Relaxed point defects in Mn2GaO4 (Imma)

Each is one defect in a periodic cell, named by the atoms that it adds and removes. Nearby atoms may have rearranged, and its site needn't be the most stable one. Unless it was free, the lattice is the bulk crystal's, which may come from another functional.

One Mn vacancy (Ga12Mn23O48, net moment 5 μB), relaxed in r2SCAN+U:
83
Lattice="8.803 -2.9258 4.4914 -17.6059 0 0 0 -5.8515 -8.9827" pbc="T T T"
O -14.68 -5.699 -6.762
O -8.803 -5.667 -6.804
O -2.926 -5.699 -6.762
O -11.724 -5.701 -6.718
O -5.882 -5.702 -6.719
Ga -16.118 -4.394 -6.675
Ga -13.201 -4.404 -6.734
Ga -4.405 -4.404 -6.734
Ga -1.488 -4.394 -6.675
O 0 -5.716 -6.499
Mn -8.803 -7.318 -5.622
Mn -2.982 -7.327 -5.575
Mn 2.981 -7.327 -5.574
O -13.01 -4.391 -4.659
O -10.406 -4.39 -4.69
O -7.2 -4.39 -4.691
O -4.596 -4.391 -4.659
O -1.269 -4.381 -4.607
O 1.269 -4.381 -4.607
Mn 0 -5.87 -4.459
Mn -11.698 -5.838 -4.488
Mn -5.907 -5.838 -4.487
O -1.287 -7.287 -4.412
O 1.286 -7.288 -4.411
O -10.38 -7.306 -4.265
O -7.226 -7.307 -4.265
O -4.623 -7.307 -4.327
O 4.624 -7.306 -4.328
Mn -8.803 -4.392 -3.389
Mn -2.939 -4.384 -3.383
Mn 2.939 -4.384 -3.382
O 0 -6.003 -2.611
O 0 -2.782 -2.618
Ga -1.466 -7.297 -2.262
Ga 1.466 -7.297 -2.262
O -5.877 -6.029 -2.263
O 5.877 -6.028 -2.263
O -11.757 -2.766 -2.288
O -5.849 -2.767 -2.288
Ga -16.146 -1.488 -2.267
Ga -1.46 -1.487 -2.267
O -2.941 -6.036 -2.234
O 2.941 -6.036 -2.235
O -14.676 -2.754 -2.215
O -8.803 -2.771 -2.212
O -2.93 -2.754 -2.214
O -8.803 -5.987 -2.012
Mn -11.763 -4.376 -1.105
Mn -5.844 -4.376 -1.105
O -10.096 -1.456 -0.18
O -7.509 -1.457 -0.18
O -1.591 -1.451 -0.196
O 1.591 -1.451 -0.196
O -13.42 -1.442 -0.172
O -4.186 -1.442 -0.172
Mn -8.803 -5.826 0.019
Mn -2.923 -5.819 -0.008
Mn 2.923 -5.819 -0.007
Mn -8.803 -2.912 -0.049
Mn -2.906 -2.942 -0.016
Mn 2.906 -2.942 -0.014
O -10.08 -4.405 0.078
O -7.526 -4.405 0.078
O -4.246 -4.374 0.167
O -1.7 -4.386 0.193
O 1.7 -4.386 0.194
O 4.246 -4.374 0.168
Mn -11.755 -1.467 1.049
Mn -5.851 -1.468 1.049
Mn 0 -1.465 1.107
Ga -4.411 -4.376 2.237
Ga -1.468 -4.39 2.169
Ga 1.468 -4.391 2.17
Ga 4.411 -4.376 2.237
O -8.803 -3.117 2.182
O -2.951 -3.082 2.221
O 2.951 -3.082 2.222
O -5.899 -3.087 2.256
O 0 -3.096 2.273
O 5.899 -3.087 2.257
Mn 0 -2.933 4.442
Mn -5.917 -2.924 4.483
Mn 5.917 -2.923 4.482
